Relaxed structures from a DFT study of these cases:
- the etch step (*Si)2(*SiCl)GeCl + Cl2(g) → (*Si)2GeCl2 + *SiCl2 (Cl2 breaking the Ge-Si dimer bond) on Si0.5Ge0.5(100)-(2×1), with one Cl on each dimer atom
- the etch step Cl2(g) → Cl (held as an anion, near the surface but with no covalent bond to it) + Cl (on the site's own Ge and its neighbour Si), with the surface's Ge-Si (the named bond) parted (the first reaction of Cl2 near the Ge-Si dimer bond of (*Si)2(*SiCl)GeCl) on Si0.5Ge0.5(100)-(2×1), with one Cl on each dimer atom

They can include metastable forms and reference structures, such as a clean host or a free molecule. Learned potentials proposed many of the starting structures, and made any amorphous part.

A slab (Cl10Ge28H16Si28), relaxed in r2SCAN+rVV10 with the first 32 atoms held:
82
Lattice="11.0667 0 0 0 11.0667 0 0 0 27.5" pbc="T T F"
H 3.596 0.844 6.008
H 9.13 0.837 6.005
H 4.705 1.918 6.013
H 10.255 1.961 6.027
H 0.814 3.578 6.035
H 6.37 3.603 6.013
H 1.926 4.693 6.019
H 7.489 4.716 6.039
H 9.122 6.337 6.039
H 3.593 6.367 6
H 4.722 7.495 6.027
H 10.248 7.492 6.04
H 0.82 9.111 6.042
H 6.348 9.117 6.04
H 1.931 10.231 6.012
H 7.464 10.232 6.009
Ge 2.767 0 6.954
Ge 8.3 0 6.954
Si 0 2.767 6.954
Ge 5.533 2.767 6.954
Ge 2.767 5.533 6.954
Si 8.3 5.533 6.954
Si 0 8.3 6.954
Si 5.533 8.3 6.954
Si 1.383 1.383 8.337
Ge 6.917 1.383 8.337
Si 4.15 4.15 8.337
Ge 9.683 4.15 8.337
Si 1.383 6.917 8.337
Si 6.917 6.917 8.337
Ge 4.15 9.683 8.337
Ge 9.683 9.683 8.337
Si 2.725 2.806 9.668
Si 0.047 5.515 9.698
Ge 5.536 5.533 9.716
Ge 2.753 8.28 9.736
Si 8.259 8.301 9.683
Si 5.547 11.048 9.709
Ge 0.002 0.042 9.756
Ge 8.331 2.743 9.78
Ge 4.115 1.384 10.984
Ge 9.661 6.899 10.989
Si 1.366 4.128 11.12
Si 6.936 4.164 11.06
Si 1.4 9.701 11.06
Si 9.715 1.398 11.215
Ge 4.164 6.922 11.209
Ge 6.904 9.664 11.157
Ge 5.537 2.775 12.366
Si 8.278 5.542 12.373
Ge 11.055 8.321 12.37
Si 2.771 11.057 12.371
Si 0.034 2.766 12.561
Ge 2.73 5.492 12.591
Si 5.537 8.305 12.631
Ge 8.338 11.058 12.614
Si 1.437 1.298 13.817
Si 4.101 9.768 13.846
Ge 6.833 1.415 13.923
Ge 4.219 4.097 13.933
Ge 9.65 4.225 13.854
Si 6.971 6.847 13.851
Ge 1.294 6.961 13.924
Si 9.771 9.625 13.899
Si 5.016 0.445 15.125
Ge 3.271 2.181 15.112
Ge 7.759 3.324 15.131
Si 6.037 5.094 15.123
Si 10.549 6.022 15.146
Ge 8.817 7.774 15.098
Ge 2.24 8.887 15.092
Si 0.472 10.621 15.076
Cl 11.03 0.133 16.971
Cl 5.552 5.624 17.039
Cl 5.509 10.998 17.043
Cl 2.728 2.68 17.143
Cl 11.019 5.476 17.056
Cl 8.27 8.305 17.12
Cl 2.8 8.407 17.139
Cl 8.263 2.845 17.176
Cl 0.458 8.367 19.173
Cl 9.979 8.274 20.44

A slab (Cl10Ge28H16Si28), relaxed in r2SCAN+rVV10 with the first 32 atoms held:
82
Lattice="11.0667 0 0 0 11.0667 0 0 0 27.5" pbc="T T F"
H 3.596 0.844 6.008
H 9.13 0.837 6.005
H 4.705 1.918 6.013
H 10.255 1.961 6.027
H 0.814 3.578 6.035
H 6.37 3.603 6.013
H 1.926 4.693 6.019
H 7.489 4.716 6.039
H 9.122 6.337 6.039
H 3.593 6.367 6
H 4.722 7.495 6.027
H 10.248 7.492 6.04
H 0.82 9.111 6.042
H 6.348 9.117 6.04
H 1.931 10.231 6.012
H 7.464 10.232 6.009
Ge 2.767 0 6.954
Ge 8.3 0 6.954
Si 0 2.767 6.954
Ge 5.533 2.767 6.954
Ge 2.767 5.533 6.954
Si 8.3 5.533 6.954
Si 0 8.3 6.954
Si 5.533 8.3 6.954
Si 1.383 1.383 8.337
Ge 6.917 1.383 8.337
Si 4.15 4.15 8.337
Ge 9.683 4.15 8.337
Si 1.383 6.917 8.337
Si 6.917 6.917 8.337
Ge 4.15 9.683 8.337
Ge 9.683 9.683 8.337
Si 2.725 2.805 9.668
Si 0.047 5.514 9.697
Ge 5.536 5.533 9.716
Ge 2.753 8.28 9.736
Si 8.259 8.301 9.682
Si 5.547 11.047 9.709
Ge 0.002 0.043 9.757
Ge 8.331 2.743 9.78
Ge 4.115 1.384 10.985
Ge 9.66 6.898 10.989
Si 1.366 4.127 11.12
Si 6.936 4.164 11.06
Si 1.4 9.701 11.06
Si 9.714 1.398 11.215
Ge 4.164 6.923 11.209
Ge 6.904 9.664 11.157
Ge 5.537 2.774 12.366
Si 8.277 5.542 12.373
Ge 11.054 8.321 12.369
Si 2.771 11.057 12.372
Si 0.034 2.766 12.561
Ge 2.73 5.492 12.591
Si 5.538 8.305 12.632
Ge 8.338 11.058 12.614
Si 1.436 1.298 13.818
Si 4.102 9.769 13.845
Ge 6.833 1.415 13.923
Ge 4.22 4.098 13.933
Ge 9.65 4.226 13.854
Si 6.972 6.847 13.852
Ge 1.294 6.961 13.923
Si 9.771 9.624 13.9
Si 5.016 0.445 15.125
Ge 3.27 2.181 15.112
Ge 7.76 3.324 15.13
Si 6.038 5.094 15.124
Si 10.549 6.023 15.146
Ge 8.818 7.774 15.101
Ge 2.24 8.887 15.089
Si 0.473 10.62 15.077
Cl 11.038 0.123 16.976
Cl 5.554 5.623 17.04
Cl 5.508 11 17.043
Cl 2.725 2.681 17.142
Cl 11.017 5.479 17.057
Cl 8.273 8.304 17.124
Cl 2.797 8.407 17.137
Cl 8.267 2.843 17.175
Cl 0.479 8.356 19.182
Cl 10.021 8.225 20.471

A slab (Cl10Ge28H16Si28), relaxed in r2SCAN+rVV10 with the first 32 atoms held:
82
Lattice="11.0667 0 0 0 11.0667 0 0 0 27.5" pbc="T T F"
H 3.596 0.844 6.008
H 9.13 0.837 6.005
H 4.705 1.918 6.013
H 10.255 1.961 6.027
H 0.814 3.578 6.035
H 6.37 3.603 6.013
H 1.926 4.693 6.019
H 7.489 4.716 6.039
H 9.122 6.337 6.039
H 3.593 6.367 6
H 4.722 7.495 6.027
H 10.248 7.492 6.04
H 0.82 9.111 6.042
H 6.348 9.117 6.04
H 1.931 10.231 6.012
H 7.464 10.232 6.009
Ge 2.767 0 6.954
Ge 8.3 0 6.954
Si 0 2.767 6.954
Ge 5.533 2.767 6.954
Ge 2.767 5.533 6.954
Si 8.3 5.533 6.954
Si 0 8.3 6.954
Si 5.533 8.3 6.954
Si 1.383 1.383 8.337
Ge 6.917 1.383 8.337
Si 4.15 4.15 8.337
Ge 9.683 4.15 8.337
Si 1.383 6.917 8.337
Si 6.917 6.917 8.337
Ge 4.15 9.683 8.337
Ge 9.683 9.683 8.337
Si 2.725 2.805 9.668
Si 0.047 5.514 9.697
Ge 5.536 5.533 9.717
Ge 2.753 8.281 9.736
Si 8.258 8.301 9.682
Si 5.547 11.047 9.709
Ge 0.002 0.043 9.757
Ge 8.332 2.743 9.78
Ge 4.115 1.382 10.985
Ge 9.661 6.898 10.988
Si 1.366 4.128 11.12
Si 6.936 4.163 11.059
Si 1.4 9.701 11.061
Si 9.715 1.398 11.216
Ge 4.164 6.923 11.21
Ge 6.904 9.665 11.157
Ge 5.537 2.774 12.366
Si 8.279 5.54 12.371
Ge 11.053 8.321 12.369
Si 2.772 11.056 12.373
Si 0.035 2.766 12.562
Ge 2.728 5.493 12.591
Si 5.538 8.308 12.632
Ge 8.337 11.059 12.615
Si 1.438 1.298 13.816
Si 6.972 6.845 13.847
Si 4.102 9.767 13.85
Ge 6.833 1.416 13.924
Ge 4.219 4.098 13.93
Ge 9.652 4.227 13.855
Ge 1.298 6.967 13.922
Si 9.774 9.629 13.901
Si 5.016 0.447 15.126
Ge 3.271 2.183 15.111
Ge 7.761 3.325 15.131
Si 6.038 5.094 15.122
Si 10.557 6.022 15.147
Ge 8.823 7.769 15.087
Ge 2.245 8.885 15.102
Si 0.48 10.62 15.077
Cl 11.041 0.134 16.971
Cl 5.548 5.623 17.037
Cl 5.505 11.001 17.044
Cl 2.727 2.688 17.14
Cl 11.025 5.478 17.057
Cl 8.218 8.3 17.109
Cl 2.747 8.405 17.148
Cl 8.264 2.846 17.177
Cl 10.523 8.385 19.162
Cl 0.984 8.513 20.448

A slab (Cl10Ge28H16Si28), relaxed in r2SCAN+rVV10 with the first 32 atoms held:
82
Lattice="11.0667 0 0 0 11.0667 0 0 0 27.5" pbc="T T F"
H 3.596 0.844 6.008
H 9.13 0.837 6.005
H 4.705 1.918 6.013
H 10.255 1.961 6.027
H 0.814 3.578 6.035
H 6.37 3.603 6.013
H 1.926 4.693 6.019
H 7.489 4.716 6.039
H 9.122 6.337 6.039
H 3.593 6.367 6
H 4.722 7.495 6.027
H 10.248 7.492 6.04
H 0.82 9.111 6.042
H 6.348 9.117 6.04
H 1.931 10.231 6.012
H 7.464 10.232 6.009
Ge 2.767 0 6.954
Ge 8.3 0 6.954
Si 0 2.767 6.954
Ge 5.533 2.767 6.954
Ge 2.767 5.533 6.954
Si 8.3 5.533 6.954
Si 0 8.3 6.954
Si 5.533 8.3 6.954
Si 1.383 1.383 8.337
Ge 6.917 1.383 8.337
Si 4.15 4.15 8.337
Ge 9.683 4.15 8.337
Si 1.383 6.917 8.337
Si 6.917 6.917 8.337
Ge 4.15 9.683 8.337
Ge 9.683 9.683 8.337
Si 2.725 2.806 9.667
Si 0.047 5.514 9.699
Ge 5.536 5.532 9.718
Ge 2.752 8.28 9.735
Si 8.26 8.301 9.681
Si 5.547 11.048 9.71
Ge 0.001 0.044 9.757
Ge 8.331 2.742 9.779
Ge 4.114 1.385 10.984
Ge 9.66 6.899 10.989
Si 1.366 4.125 11.122
Si 6.938 4.163 11.06
Si 1.399 9.701 11.06
Si 9.715 1.401 11.217
Ge 4.161 6.922 11.207
Ge 6.907 9.665 11.155
Ge 5.537 2.775 12.366
Si 8.282 5.538 12.373
Ge 11.054 8.322 12.369
Si 2.77 11.058 12.371
Si 0.034 2.766 12.568
Ge 2.727 5.491 12.591
Si 5.536 8.306 12.624
Ge 8.339 11.061 12.614
Si 1.435 1.294 13.825
Si 6.965 6.842 13.84
Si 4.105 9.77 13.838
Ge 6.832 1.415 13.924
Ge 4.218 4.098 13.932
Ge 9.654 4.231 13.867
Ge 1.291 6.961 13.921
Si 9.772 9.628 13.9
Si 5.015 0.445 15.126
Ge 3.27 2.181 15.111
Ge 7.76 3.323 15.13
Si 6.036 5.093 15.123
Ge 8.801 7.78 15.085
Ge 2.261 8.871 15.089
Si 0.488 10.599 15.081
Si 10.543 6.041 15.157
Cl 11.058 0.088 16.998
Cl 5.555 5.614 17.041
Cl 5.499 11.01 17.048
Cl 2.715 2.686 17.139
Cl 11.002 5.562 17.09
Cl 8.19 8.324 17.085
Cl 2.837 8.373 17.109
Cl 8.274 2.84 17.173
Cl 11.044 8.813 19.262
Cl 11.003 7.239 20.487

A slab (Cl10Ge28H16Si28), relaxed in r2SCAN+rVV10 with the first 32 atoms held:
82
Lattice="11.0667 0 0 0 11.0667 0 0 0 27.5" pbc="T T F"
H 3.596 0.844 6.008
H 9.13 0.837 6.005
H 4.705 1.918 6.013
H 10.255 1.961 6.027
H 0.814 3.578 6.035
H 6.37 3.603 6.013
H 1.926 4.693 6.019
H 7.489 4.716 6.039
H 9.122 6.337 6.039
H 3.593 6.367 6
H 4.722 7.495 6.027
H 10.248 7.492 6.04
H 0.82 9.111 6.042
H 6.348 9.117 6.04
H 1.931 10.231 6.012
H 7.464 10.232 6.009
Ge 2.767 0 6.954
Ge 8.3 0 6.954
Si 0 2.767 6.954
Ge 5.533 2.767 6.954
Ge 2.767 5.533 6.954
Si 8.3 5.533 6.954
Si 0 8.3 6.954
Si 5.533 8.3 6.954
Si 1.383 1.383 8.337
Ge 6.917 1.383 8.337
Si 4.15 4.15 8.337
Ge 9.683 4.15 8.337
Si 1.383 6.917 8.337
Si 6.917 6.917 8.337
Ge 4.15 9.683 8.337
Ge 9.683 9.683 8.337
Si 2.725 2.805 9.668
Si 0.046 5.514 9.697
Ge 5.536 5.533 9.717
Ge 2.753 8.28 9.736
Si 8.259 8.302 9.682
Si 5.546 11.048 9.709
Ge 0.002 0.043 9.757
Ge 8.331 2.742 9.78
Ge 4.115 1.383 10.985
Ge 9.66 6.899 10.986
Si 1.366 4.128 11.119
Si 6.936 4.163 11.059
Si 1.4 9.701 11.06
Si 9.715 1.399 11.215
Ge 4.165 6.923 11.209
Ge 6.904 9.665 11.156
Ge 5.537 2.775 12.366
Si 8.28 5.54 12.37
Ge 11.053 8.321 12.367
Si 2.771 11.056 12.373
Si 0.035 2.766 12.561
Ge 2.729 5.493 12.59
Si 5.537 8.307 12.631
Ge 8.337 11.059 12.614
Si 1.437 1.3 13.818
Si 6.971 6.845 13.846
Si 4.102 9.768 13.848
Ge 6.832 1.415 13.924
Ge 4.219 4.099 13.932
Ge 9.649 4.225 13.855
Ge 1.297 6.966 13.919
Si 9.775 9.63 13.899
Si 5.014 0.446 15.126
Ge 3.27 2.183 15.112
Ge 7.76 3.324 15.132
Si 6.037 5.094 15.123
Si 10.556 6.023 15.143
Ge 8.822 7.772 15.085
Ge 2.243 8.885 15.098
Si 0.481 10.618 15.077
Cl 11.043 0.113 16.979
Cl 5.552 5.627 17.037
Cl 5.496 11.001 17.047
Cl 2.729 2.684 17.144
Cl 11.031 5.478 17.051
Cl 8.215 8.314 17.104
Cl 2.741 8.403 17.145
Cl 8.264 2.842 17.177
Cl 10.485 8.344 19.202
Cl 0.897 8.355 20.551

A slab (Cl10Ge28H16Si28), relaxed in r2SCAN+rVV10 with the first 32 atoms held:
82
Lattice="11.0667 0 0 0 11.0667 0 0 0 27.5" pbc="T T F"
H 3.596 0.844 6.008
H 9.13 0.837 6.006
H 4.704 1.918 6.013
H 10.255 1.961 6.027
H 0.814 3.578 6.035
H 6.37 3.603 6.013
H 1.926 4.693 6.019
H 7.489 4.716 6.039
H 9.122 6.337 6.039
H 3.593 6.368 6
H 4.722 7.494 6.027
H 10.248 7.492 6.04
H 0.82 9.111 6.042
H 6.348 9.117 6.04
H 1.931 10.231 6.012
H 7.464 10.232 6.009
Ge 2.767 0 6.954
Ge 8.3 0 6.954
Si 0 2.767 6.954
Ge 5.533 2.767 6.954
Ge 2.767 5.533 6.954
Si 8.3 5.533 6.954
Si 0 8.3 6.954
Si 5.533 8.3 6.954
Si 1.383 1.383 8.337
Ge 6.917 1.383 8.337
Si 4.15 4.15 8.337
Ge 9.683 4.15 8.337
Si 1.383 6.917 8.337
Si 6.917 6.917 8.337
Ge 4.15 9.683 8.337
Ge 9.683 9.683 8.337
Ge 0.02 0.014 9.742
Si 2.726 2.808 9.666
Si 0.052 5.52 9.699
Ge 5.531 5.538 9.739
Si 8.256 8.293 9.68
Si 5.545 11.045 9.705
Ge 8.313 2.771 9.758
Ge 2.755 8.276 9.758
Ge 4.11 1.378 10.976
Ge 9.66 6.898 10.993
Si 9.72 1.411 11.112
Si 1.387 4.151 11.12
Si 6.936 4.172 11.09
Ge 6.884 9.638 11.147
Si 1.395 9.684 11.102
Ge 4.156 6.918 11.263
Ge 5.48 2.808 12.368
Si 8.354 5.499 12.407
Ge 10.972 8.352 12.416
Si 2.817 11.024 12.388
Ge 8.29 0.082 12.478
Si 0.074 2.702 12.461
Ge 2.66 5.545 12.673
Si 5.583 8.267 12.698
Si 1.497 1.328 13.771
Ge 9.682 4.033 13.798
Si 9.746 9.867 13.806
Ge 6.763 1.377 13.854
Si 7.097 6.794 13.911
Si 4.096 9.711 13.912
Ge 4.219 4.157 13.981
Ge 1.118 6.998 14.027
Si 4.988 0.445 15.136
Ge 3.301 2.191 15.111
Ge 7.758 3.185 15.095
Ge 2.161 8.921 15.145
Si 0.475 10.742 15.06
Si 6.119 5.039 15.169
Ge 8.52 8.364 15.165
Si 10.83 5.44 15.313
Cl 1.282 4.669 16.424
Cl 6.942 8.95 16.496
Cl 9.286 5.524 16.714
Cl 10.186 8.355 16.66
Cl 11.062 0.484 16.878
Cl 5.325 0.299 17.147
Cl 8.16 2.449 17.089
Cl 5.641 5.492 17.108
Cl 2.939 2.348 17.247
Cl 2.707 8.511 17.198

A slab (Cl10Ge28H16Si28), relaxed in r2SCAN+rVV10 with the first 32 atoms held:
82
Lattice="11.0667 0 0 0 11.0667 0 0 0 27.5" pbc="T T F"
H 3.596 0.844 6.008
H 9.13 0.837 6.005
H 4.705 1.918 6.013
H 10.255 1.961 6.027
H 0.814 3.578 6.035
H 6.37 3.603 6.013
H 1.926 4.693 6.019
H 7.489 4.716 6.039
H 9.122 6.337 6.039
H 3.593 6.367 6
H 4.722 7.495 6.027
H 10.248 7.492 6.04
H 0.82 9.111 6.042
H 6.348 9.117 6.04
H 1.931 10.231 6.012
H 7.464 10.232 6.009
Ge 2.767 0 6.954
Ge 8.3 0 6.954
Si 0 2.767 6.954
Ge 5.533 2.767 6.954
Ge 2.767 5.533 6.954
Si 8.3 5.533 6.954
Si 0 8.3 6.954
Si 5.533 8.3 6.954
Si 1.383 1.383 8.337
Ge 6.917 1.383 8.337
Si 4.15 4.15 8.337
Ge 9.683 4.15 8.337
Si 1.383 6.917 8.337
Si 6.917 6.917 8.337
Ge 4.15 9.683 8.337
Ge 9.683 9.683 8.337
Ge 0.019 0.015 9.742
Si 2.726 2.808 9.665
Si 0.052 5.521 9.698
Ge 5.533 5.537 9.741
Si 8.255 8.292 9.68
Si 5.544 11.045 9.705
Ge 8.314 2.773 9.759
Ge 2.757 8.277 9.757
Ge 4.111 1.379 10.976
Ge 9.659 6.896 10.994
Si 9.718 1.411 11.111
Si 1.386 4.151 11.117
Si 6.94 4.172 11.096
Ge 6.884 9.638 11.146
Si 1.397 9.687 11.098
Ge 4.158 6.92 11.262
Ge 5.479 2.807 12.369
Si 8.362 5.497 12.415
Ge 10.974 8.355 12.409
Si 2.819 11.024 12.385
Ge 8.285 0.085 12.478
Si 0.074 2.7 12.457
Ge 2.659 5.546 12.669
Si 5.587 8.268 12.697
Si 1.496 1.327 13.764
Ge 9.692 4.027 13.808
Si 9.747 9.87 13.8
Ge 6.759 1.378 13.859
Si 7.1 6.794 13.912
Si 4.098 9.711 13.909
Ge 4.216 4.159 13.98
Ge 1.118 6.999 14.018
Si 4.98 0.444 15.136
Ge 3.296 2.194 15.107
Ge 7.756 3.187 15.094
Ge 2.165 8.918 15.14
Si 0.478 10.74 15.052
Si 6.118 5.041 15.167
Ge 8.524 8.365 15.159
Si 10.84 5.445 15.321
Cl 1.304 4.747 16.463
Cl 6.952 8.973 16.485
Cl 9.28 5.52 16.707
Cl 10.195 8.351 16.65
Cl 11.052 0.483 16.866
Cl 5.298 0.29 17.149
Cl 8.144 2.448 17.09
Cl 5.64 5.501 17.104
Cl 2.915 2.357 17.237
Cl 2.709 8.509 17.194

A slab (Cl10Ge28H16Si28), relaxed in r2SCAN+rVV10 with the first 32 atoms held:
82
Lattice="11.0667 0 0 0 11.0667 0 0 0 27.5" pbc="T T F"
H 3.596 0.844 6.008
H 9.13 0.837 6.005
H 4.705 1.918 6.013
H 10.255 1.961 6.027
H 0.814 3.578 6.035
H 6.37 3.603 6.013
H 1.926 4.693 6.019
H 7.489 4.716 6.039
H 9.122 6.337 6.039
H 3.593 6.367 6
H 4.722 7.495 6.027
H 10.248 7.492 6.04
H 0.82 9.111 6.042
H 6.348 9.117 6.04
H 1.931 10.231 6.012
H 7.464 10.232 6.009
Ge 2.767 0 6.954
Ge 8.3 0 6.954
Si 0 2.767 6.954
Ge 5.533 2.767 6.954
Ge 2.767 5.533 6.954
Si 8.3 5.533 6.954
Si 0 8.3 6.954
Si 5.533 8.3 6.954
Si 1.383 1.383 8.337
Ge 6.917 1.383 8.337
Si 4.15 4.15 8.337
Ge 9.683 4.15 8.337
Si 1.383 6.917 8.337
Si 6.917 6.917 8.337
Ge 4.15 9.683 8.337
Ge 9.683 9.683 8.337
Si 2.722 2.804 9.664
Si 0.037 5.509 9.699
Ge 5.567 5.514 9.703
Ge 2.725 8.299 9.716
Si 8.265 8.305 9.679
Si 5.548 11.049 9.706
Ge 11.064 0.051 9.779
Ge 8.334 2.742 9.803
Ge 4.116 1.384 10.975
Ge 9.652 6.897 10.993
Si 1.341 4.105 11.114
Si 6.95 4.167 11.105
Ge 4.161 6.921 11.103
Si 1.392 9.701 11.089
Ge 6.928 9.68 11.148
Si 9.716 1.407 11.267
Si 2.748 0.035 12.379
Ge 5.571 2.717 12.377
Si 8.247 5.614 12.428
Ge 0.023 8.246 12.393
Ge 2.805 5.445 12.469
Si 5.457 8.345 12.513
Si 11.057 2.826 12.638
Ge 8.378 11.008 12.677
Ge 1.501 6.936 13.829
Si 6.738 6.862 13.779
Si 4.146 9.837 13.794
Si 1.384 1.292 13.866
Ge 4.187 4.032 13.875
Ge 6.898 1.419 13.984
Ge 9.638 4.399 13.967
Si 9.83 9.504 13.952
Ge 2.378 8.877 15.045
Si 5.029 0.483 15.137
Ge 3.259 2.147 15.112
Si 5.907 5.078 15.113
Si 0.534 10.53 15.121
Ge 7.733 3.401 15.173
Ge 8.247 8.083 15.155
Si 0.088 5.79 15.321
Cl 0.819 4.275 16.457
Cl 7.608 9.617 16.508
Cl 8.288 6.386 16.62
Cl 0.018 7.36 16.708
Cl 5.124 5.502 16.956
Cl 3.138 8.433 17.02
Cl 0.089 11.055 17.05
Cl 5.193 0.17 17.149
Cl 3.002 2.435 17.249
Cl 8.179 2.888 17.226
